Relaxed crystal structures

Cu2GeS3 (Cc), relaxed in r2SCANh:
{"group": "Cc", "cell": {"a": 6.421, "b": 11.233, "c": 6.422, "beta": 108.79}, "sites": [["Cu", "4a", 0, 0.0856, 0], ["Cu", "4a", 0.0038, 0.2526, 0.4991], ["Ge", "4a", 0.0211, 0.4131, 0.0195], ["S", "4a", 0.3817, 0.0806, 0.1362], ["S", "4a", 0.3811, 0.2449, 0.6241], ["S", "4a", 0.3814, 0.4158, 0.1223]]}

Cu2SiS3 (Cc), relaxed in r2SCANh:
{"group": "Cc", "cell": {"a": 6.313, "b": 11.133, "c": 6.278, "beta": 108.09}, "sites": [["Cu", "4a", 0, 0.0878, 0], ["Cu", "4a", 0.0001, 0.2551, 0.4975], ["Si", "4a", 0.022, 0.4155, 0.0205], ["S", "4a", 0.3881, 0.0747, 0.1464], ["S", "4a", 0.3825, 0.2375, 0.6165], ["S", "4a", 0.3698, 0.416, 0.1157]]}

Ag2GeS3 (Cmc21), relaxed in r2SCANh:
{"group": "Cmc2_1", "cell": {"a": 11.844, "b": 7.05, "c": 6.425}, "sites": [["Ag", "8b", 0.1552, 0.3536, 0], ["Ge", "4a", 0, 0.1584, 0.4724], ["S", "8b", 0.1556, 0.3024, 0.3907], ["S", "4a", 0, 0.1398, 0.8355]]}

Ag2SiS3 (Cmc21), relaxed in r2SCANh:
{"group": "Cmc2_1", "cell": {"a": 11.593, "b": 7.059, "c": 6.26}, "sites": [["Ag", "8b", 0.1497, 0.3643, 0], ["Si", "4a", 0, 0.1532, 0.474], ["S", "8b", 0.1526, 0.2917, 0.3973], ["S", "4a", 0, 0.1289, 0.8308]]}

Ge2SeS3 (C2), relaxed in r2SCANh:
{"group": "C2", "cell": {"a": 10.933, "b": 5.694, "c": 5.801, "beta": 123.45}, "sites": [["Ge", "4c", 0.8739, 0, 0.1274], ["Se", "2a", 0, 0.2455, 0], ["S", "2b", 0, 0.7736, 0.5], ["S", "4c", 0.7499, 0.2492, 0.2216]]}

Si2SeS3 (C2), relaxed in r2SCANh:
{"group": "C2", "cell": {"a": 10.604, "b": 5.585, "c": 5.693, "beta": 123.99}, "sites": [["Si", "4c", 0.8732, 0, 0.1278], ["Se", "2a", 0, 0.2351, 0], ["S", "2b", 0, 0.7843, 0.5], ["S", "4c", 0.7508, 0.251, 0.2122]]}

SiH2S3 (Cmc21), relaxed in r2SCANh:
{"group": "Cmc2_1", "cell": {"a": 11.261, "b": 7.086, "c": 5.837}, "sites": [["H", "8b", 0.2271, 0.2107, 0.538], ["Si", "4a", 0, 0.147, 0.5274], ["S", "8b", 0.1464, 0.3163, 0.4259], ["S", "4a", 0, 0.1345, 0.8972]]}

Cu2SiS3 (Cmc21), relaxed in r2SCANh:
{"group": "Cmc2_1", "cell": {"a": 10.933, "b": 6.368, "c": 6.038}, "sites": [["Cu", "8b", 0.1612, 0.3365, 0], ["Si", "4a", 0, 0.1688, 0.4711], ["S", "8b", 0.1608, 0.3217, 0.3764], ["S", "4a", 0, 0.1531, 0.8419]]}

Si2SeS3 (P21), relaxed in r2SCANh:
{"group": "P2_1", "cell": {"a": 7.887, "b": 5.829, "c": 6.03, "beta": 88.6}, "sites": [["Si", "2a", 0.1237, 0.3762, 0.0617], ["Si", "2a", 0.3787, 0.375, 0.5705], ["Se", "2a", 0.1371, 0.5032, 0.4182], ["S", "2a", 0.356, 0.4868, 0.9094], ["S", "2a", 0.1125, 0.0084, 0.0451], ["S", "2a", 0.3842, 0.0076, 0.5457]]}

Si2SeS3 (P2221), relaxed in r2SCANh:
{"group": "P222_1", "cell": {"a": 5.584, "b": 5.692, "c": 8.801}, "sites": [["Si", "4e", 0.7511, 0.7401, 0.8732], ["Se", "2a", 0.9859, 0, 0], ["S", "2b", 0.5353, 0.5, 0], ["S", "2c", 0, 0.4727, 0.25], ["S", "2d", 0.5, 0.0498, 0.25]]}

Ag2TeS3 (Cc), relaxed in r2SCANh:
{"group": "Cc", "cell": {"a": 6.828, "b": 11.569, "c": 7.951, "beta": 114.86}, "sites": [["Ag", "4a", -0.0498, 0.0307, -0.0452], ["Ag", "4a", 0, 0.3007, 0.5], ["Te", "4a", 0.972, 0.3547, 0.9883], ["S", "4a", 0.3701, 0.0203, 0.1018], ["S", "4a", 0.4207, 0.2888, 0.6801], ["S", "4a", 0.3549, 0.3779, 0.1376]]}

Si2SeS3 (Cm), relaxed in r2SCANh:
{"group": "Cm", "cell": {"a": 11.805, "b": 5.616, "c": 5.936, "beta": 120.22}, "sites": [["Si", "4b", 0, 0.2529, 0], ["Se", "2a", 0.1222, 0, 0.9111], ["S", "2a", 0.8895, 0, 0.0787], ["S", "2a", 0.3867, 0, 0.696], ["S", "2a", 0.6076, 0, 0.308]]}

Si2SeS3 (P21), relaxed in r2SCANh:
{"group": "P2_1", "cell": {"a": 6.505, "b": 8.186, "c": 5.87, "beta": 78.83}, "sites": [["Si", "2a", 0.8823, 0.864, 0.859], ["Si", "2a", 0.1064, 0.1381, 0.6416], ["Se", "2a", 0.7553, 0.1077, 0.7602], ["S", "2a", 0.2097, 0.9056, 0.7428], ["S", "2a", 0.7666, 0.849, 0.225], ["S", "2a", 0.2293, 0.1474, 0.2763]]}

Si2SeS3 (F222), relaxed in r2SCANh:
{"group": "F222", "cell": {"a": 10.152, "b": 16.713, "c": 7.613}, "sites": [["Si", "8e", 0.1365, 0, 0], ["Si", "8i", 0.25, 0.1644, 0.25], ["Se", "8j", 0.0761, 0.25, 0.25], ["S", "8g", 0, 0, 0.2131], ["S", "16k", 0.27, 0.0991, 0.0099]]}

SiS2 (F222), relaxed in r2SCANh:
{"group": "F222", "cell": {"a": 10.158, "b": 16.438, "c": 7.543}, "sites": [["Si", "8e", 0.1362, 0, 0], ["Si", "8i", 0.25, 0.167, 0.25], ["S", "8j", 0.0888, 0.25, 0.25], ["S", "8g", 0, 0, 0.2151], ["S", "16k", 0.2691, 0.1011, 0.0079]]}
